Relaxed point defects in SrAu5 (P6/mmm)

Each is one defect in a periodic cell, named by the atoms that it adds and removes. Nearby atoms may have rearranged, and its site needn't be the most stable one. Unless it was free, the lattice is the bulk crystal's, which may come from another functional.

One Sr vacancy (Au45Sr8), relaxed in r2SCAN:
53
Lattice="-8.4923 -4.903 0 8.4923 -4.903 0 0 0 13.8219" pbc="T T T"
Au 0 -6.706 0
Sr -2.831 -4.903 0
Sr 2.831 -4.903 0
Au -5.808 -3.353 0
Au 5.808 -3.353 0
Au 0 -3.1 0
Au -2.685 -1.55 0
Au 2.685 -1.55 0
Au 0 -4.903 2.227
Au -4.246 -2.452 2.227
Au 4.246 -2.452 2.227
Au -1.434 -7.323 2.325
Au 1.434 -7.323 2.325
Au -5.625 -4.903 2.325
Au 5.625 -4.903 2.325
Au -1.434 -2.483 2.325
Au 1.434 -2.483 2.325
Sr 0 0 4.505
Au 0 -6.53 4.603
Sr -2.831 -4.903 4.598
Sr 2.831 -4.903 4.598
Au -5.655 -3.265 4.603
Au 0 -3.276 4.603
Au 5.655 -3.265 4.603
Au -2.837 -1.638 4.603
Au 2.837 -1.638 4.603
Au -1.42 -7.346 6.911
Au 1.42 -7.346 6.911
Au -5.651 -4.903 6.911
Au 0 -4.903 6.911
Au 5.651 -4.903 6.911
Au -4.246 -2.452 6.911
Au -1.42 -2.46 6.911
Au 1.42 -2.46 6.911
Au 4.246 -2.452 6.911
Au 0 -6.53 9.219
Sr -2.831 -4.903 9.224
Sr 2.831 -4.903 9.224
Au -5.655 -3.265 9.219
Au 0 -3.276 9.219
Au 5.655 -3.265 9.219
Au -2.837 -1.638 9.219
Au 2.837 -1.638 9.219
Sr 0 0 9.317
Au -1.434 -7.323 11.497
Au 1.434 -7.323 11.497
Au -5.625 -4.903 11.497
Au 5.625 -4.903 11.497
Au -1.434 -2.483 11.497
Au 1.434 -2.483 11.497
Au 0 -4.903 11.594
Au -4.246 -2.452 11.594
Au 4.246 -2.452 11.594

One Au vacancy (Au44Sr9), relaxed in r2SCAN:
53
Lattice="-8.4923 -4.903 0 8.4923 -4.903 0 0 0 13.8219" pbc="T T T"
Sr 0 -9.649 0
Sr -2.695 -4.981 0
Sr 2.695 -4.981 0
Au -5.612 -3.297 0
Au 5.612 -3.297 0
Au 0 -3.212 0
Au -2.831 -1.634 0
Au 2.831 -1.634 0
Au -1.386 -7.338 2.243
Au 1.386 -7.338 2.243
Au 0 -4.937 2.243
Au -4.21 -7.307 2.304
Au 4.21 -7.307 2.304
Au -5.72 -4.896 2.304
Au 5.72 -4.896 2.304
Au -1.439 -2.506 2.304
Au 1.439 -2.506 2.304
Sr 0 -9.799 4.595
Au 0 -6.537 4.576
Sr -2.824 -4.907 4.595
Sr 2.824 -4.907 4.595
Au -5.634 -3.285 4.605
Au 5.634 -3.285 4.605
Au 0 -3.237 4.605
Au -2.831 -1.634 4.604
Au 2.831 -1.634 4.604
Au -4.218 -7.309 6.911
Au -1.406 -7.349 6.911
Au 1.406 -7.349 6.911
Au 4.218 -7.309 6.911
Au -5.715 -4.902 6.911
Au 0 -4.914 6.911
Au 5.715 -4.902 6.911
Au -1.441 -2.498 6.911
Au 1.441 -2.498 6.911
Sr 0 -9.799 9.227
Au 0 -6.537 9.246
Sr -2.824 -4.907 9.227
Sr 2.824 -4.907 9.227
Au -5.634 -3.285 9.217
Au 5.634 -3.285 9.217
Au 0 -3.237 9.217
Au -2.831 -1.634 9.218
Au 2.831 -1.634 9.218
Au -4.21 -7.307 11.518
Au 4.21 -7.307 11.518
Au -5.72 -4.896 11.518
Au 5.72 -4.896 11.518
Au -1.439 -2.506 11.518
Au 1.439 -2.506 11.518
Au -1.386 -7.338 11.579
Au 1.386 -7.338 11.579
Au 0 -4.937 11.579
